Relaxed point defects in LiPb3SiSe4Cl3 (P63)

Each is one defect in a periodic cell, named by the atoms that it adds and removes. Nearby atoms may have rearranged, and its site needn't be the most stable one. Unless it was free, the lattice is the bulk crystal's, which may come from another functional.

As in place of one Se atom (AsCl12Li4Pb12Se15Si4, charge -1), loosely relaxed in r2SCAN:
48
Lattice="10.8738 0 0 5.4369 9.417 0 0 0 12.4972" pbc="T T T"
Pb 10.373 3.759 0.649
Pb 8.903 8.009 0.6
Pb 13.237 7.082 0.674
Cl 8.884 0.611 1.017
Cl 1.544 1.41 1.048
Cl 5.895 7.364 1.036
Si 5.442 3.114 1.148
Se 5.088 1.021 1.991
Se 7.418 3.858 2.014
Se 3.81 4.477 1.98
As 10.79 6.31 1.962
Li 0.007 0 2.415
Pb 7.486 1.319 3.643
Pb 2.914 2.255 3.649
Pb 5.948 5.799 3.626
Cl 10.454 2.049 4.142
Cl 14.753 8.043 4.126
Cl 7.395 8.773 4.133
Si 10.852 6.298 4.22
Se 5.468 3.124 5.146
Se 12.501 4.939 5.096
Se 11.217 8.397 5.116
Se 8.876 5.546 5.154
Li 10.85 0.005 5.565
Pb 10.399 3.636 6.77
Pb 13.343 7.154 6.784
Pb 8.807 8.045 6.768
Cl 8.895 0.671 7.189
Cl 1.587 1.381 7.21
Cl 5.838 7.358 7.214
Si 5.452 3.122 7.396
Se 5.106 1.025 8.226
Se 3.796 4.463 8.219
Se 7.418 3.888 8.262
Se 10.827 6.295 8.27
Li 5.444 9.402 8.698
Pb 7.538 1.339 9.884
Pb 2.931 2.207 9.905
Pb 5.888 5.802 9.884
Cl 14.769 8.087 10.233
Cl 10.478 2.014 10.275
Cl 7.373 8.765 10.253
Si 10.875 6.289 10.524
Se 12.51 4.915 11.311
Se 8.873 5.561 11.341
Se 11.252 8.396 11.31
Se 5.471 3.111 11.399
Li 10.84 0.008 11.754

As in place of one Se atom (AsCl12Li4Pb12Se15Si4, charge +1), loosely relaxed in r2SCAN:
48
Lattice="10.8738 0 0 5.4369 9.417 0 0 0 12.4972" pbc="T T T"
Pb 10.376 3.481 0.29
Pb 8.787 8.218 0.541
Pb 13.46 7.209 0.644
Cl 8.946 0.667 0.957
Cl 1.548 1.403 0.957
Cl 5.878 7.381 0.977
Si 5.424 3.194 1.119
Se 5.107 1.107 1.949
Se 7.429 3.929 1.941
Se 3.789 4.535 1.985
Li 0.02 0.018 2.42
As 10.958 7.132 2.433
Pb 7.562 1.509 3.592
Pb 2.97 2.254 3.648
Pb 5.911 5.83 3.619
Cl 10.442 2.014 4.147
Cl 14.742 7.987 4.105
Cl 7.383 8.746 4.087
Si 10.786 5.926 4.36
Se 11.152 8.237 4.712
Se 5.46 3.162 5.12
Se 12.487 4.734 5.203
Se 8.806 5.323 5.233
Li 16.223 9.404 5.541
Pb 8.665 8.002 6.619
Pb 13.484 6.985 6.771
Pb 10.349 3.514 6.998
Cl 8.896 0.571 7.227
Cl 1.531 1.31 7.245
Cl 5.9 7.309 7.165
Si 5.447 3.137 7.368
Se 5.046 1.021 8.149
Se 3.822 4.502 8.238
Se 7.408 3.845 8.293
Se 10.843 6.344 8.256
Li 5.442 9.284 8.662
Pb 7.416 1.235 9.856
Pb 2.934 2.22 9.892
Pb 5.967 5.763 9.979
Cl 14.779 8.047 10.29
Cl 7.372 8.796 10.297
Cl 10.416 2.122 10.394
Si 10.893 6.372 10.529
Se 5.459 3.129 11.366
Se 12.498 5 11.415
Se 11.256 8.434 11.421
Se 8.927 5.648 11.45
Li 5.422 9.336 11.77

As in place of one Se atom (AsCl12Li4Pb12Se15Si4, charge +3), loosely relaxed in r2SCAN:
48
Lattice="10.8738 0 0 5.4369 9.417 0 0 0 12.4972" pbc="T T T"
Pb 13.682 7.133 0.357
Pb 10.269 3.016 0.481
Pb 8.8 8.586 0.463
Cl 1.587 1.411 0.914
Cl 8.92 0.62 1.032
Cl 5.957 7.474 1.001
Si 5.417 3.294 1.183
As 11.072 5.898 1.659
Se 5.039 1.241 2.033
Se 7.443 3.953 2.013
Se 3.784 4.644 2.046
Li 0.036 0.036 2.5
Se 10.839 7.775 3.159
Pb 7.498 1.564 3.66
Pb 5.924 5.939 3.66
Pb 2.949 2.445 3.806
Cl 10.405 2.06 4.021
Si 10.573 5.712 4.073
Cl 7.35 8.843 4.167
Cl 14.651 7.962 4.394
Se 5.481 3.286 5.167
Se 12.36 4.93 5.207
Se 8.72 5.387 5.264
Li 10.716 0.139 5.556
Pb 8.505 8.157 6.733
Pb 13.539 7.026 6.953
Pb 10.314 3.66 7.05
Cl 8.883 0.583 7.285
Cl 1.533 1.327 7.256
Cl 5.943 7.335 7.283
Si 5.493 3.189 7.411
Se 5.055 1.07 8.14
Se 7.459 3.904 8.309
Se 3.846 4.559 8.264
Se 10.587 6.356 8.452
Li 16.279 9.411 8.66
Pb 7.394 1.285 9.847
Pb 2.94 2.282 9.89
Pb 5.938 5.705 10.007
Cl 14.843 8.012 10.286
Cl 10.452 2.006 10.399
Cl 7.547 8.754 10.371
Si 10.999 6.377 10.679
Se 12.606 4.919 11.308
Se 5.443 3.139 11.429
Se 11.385 8.484 11.466
Li 5.543 9.254 11.74
Se 9.256 5.766 12.196

As in place of one Se atom (AsCl12Li4Pb12Se15Si4, atomic moments summing to 0.5 μB), loosely relaxed in r2SCAN:
48
Lattice="10.8738 0 0 5.4369 9.417 0 0 0 12.4972" pbc="T T T"
Pb 13.287 7.137 0.536
Pb 8.79 8.162 0.549
Pb 10.544 3.734 0.554
Cl 8.899 0.581 1.014
Cl 1.538 1.374 1.01
Cl 5.862 7.355 1.01
Si 5.452 3.119 1.128
Se 5.094 1.028 1.981
Se 7.437 3.847 1.99
Se 3.806 4.472 1.956
As 10.689 6.397 1.992
Li 5.433 9.388 2.435
Pb 7.518 1.344 3.633
Pb 5.943 5.785 3.615
Pb 2.95 2.252 3.676
Cl 10.455 2.037 4.147
Cl 7.403 8.768 4.106
Cl 14.762 8.017 4.155
Si 10.828 6.293 4.288
Se 5.481 3.123 5.129
Se 12.497 4.935 5.084
Se 8.853 5.526 5.148
Se 11.22 8.402 5.106
Li 16.292 9.406 5.576
Pb 10.404 3.606 6.76
Pb 13.336 7.158 6.772
Pb 8.76 8.075 6.755
Cl 8.92 0.632 7.247
Cl 1.573 1.372 7.217
Cl 5.853 7.353 7.242
Si 5.461 3.118 7.38
Se 5.112 1.018 8.208
Se 3.813 4.463 8.209
Se 7.434 3.867 8.252
Se 10.77 6.303 8.271
Li 5.44 9.395 8.731
Pb 7.529 1.366 9.883
Pb 2.958 2.198 9.868
Pb 5.917 5.789 9.878
Cl 7.367 8.758 10.28
Cl 10.457 2.026 10.368
Cl 14.756 8.031 10.361
Si 10.836 6.311 10.517
Se 12.533 4.96 11.274
Se 11.233 8.406 11.336
Se 5.461 3.109 11.377
Se 8.902 5.539 11.441
Li 16.271 9.412 11.789

As in place of one Se atom (AsCl12Li4Pb12Se15Si4, charge +2, atomic moments summing to 0.5 μB), loosely relaxed in r2SCAN:
48
Lattice="10.8738 0 0 5.4369 9.417 0 0 0 12.4972" pbc="T T T"
Pb 10.396 3.45 0.298
Pb 13.513 7.285 0.424
Pb 8.692 8.204 0.397
Cl 1.585 1.35 0.921
Cl 5.832 7.402 0.929
Cl 8.964 0.692 0.955
Si 5.432 3.197 1.119
Se 5.118 1.102 1.924
Se 7.442 3.958 1.911
Se 3.781 4.545 1.937
Li 0.018 0.012 2.442
As 10.981 7.161 2.543
Pb 7.569 1.575 3.577
Pb 2.993 2.251 3.609
Pb 5.866 5.837 3.598
Cl 14.735 7.98 4.144
Cl 7.384 8.735 4.093
Cl 10.451 2.028 4.166
Si 10.785 5.934 4.478
Se 11.147 8.271 4.676
Se 5.45 3.19 5.105
Se 12.502 4.742 5.238
Se 8.788 5.341 5.257
Li 16.211 9.401 5.543
Pb 8.588 8.029 6.674
Pb 13.523 6.926 6.88
Pb 10.331 3.459 6.996
Cl 5.918 7.312 7.233
Cl 8.906 0.547 7.267
Cl 1.529 1.276 7.256
Si 5.449 3.14 7.349
Se 5.037 1.029 8.127
Se 10.83 6.318 8.234
Se 7.417 3.84 8.272
Se 3.837 4.51 8.251
Li 5.43 9.309 8.681
Pb 7.401 1.271 9.823
Pb 2.935 2.245 9.888
Pb 6.006 5.707 10.016
Cl 10.437 2.1 10.381
Cl 14.77 8.015 10.379
Cl 7.417 8.779 10.363
Si 10.883 6.351 10.496
Se 5.449 3.109 11.364
Se 12.504 5.003 11.386
Se 8.937 5.602 11.444
Se 11.22 8.427 11.389
Li 5.426 9.379 11.797
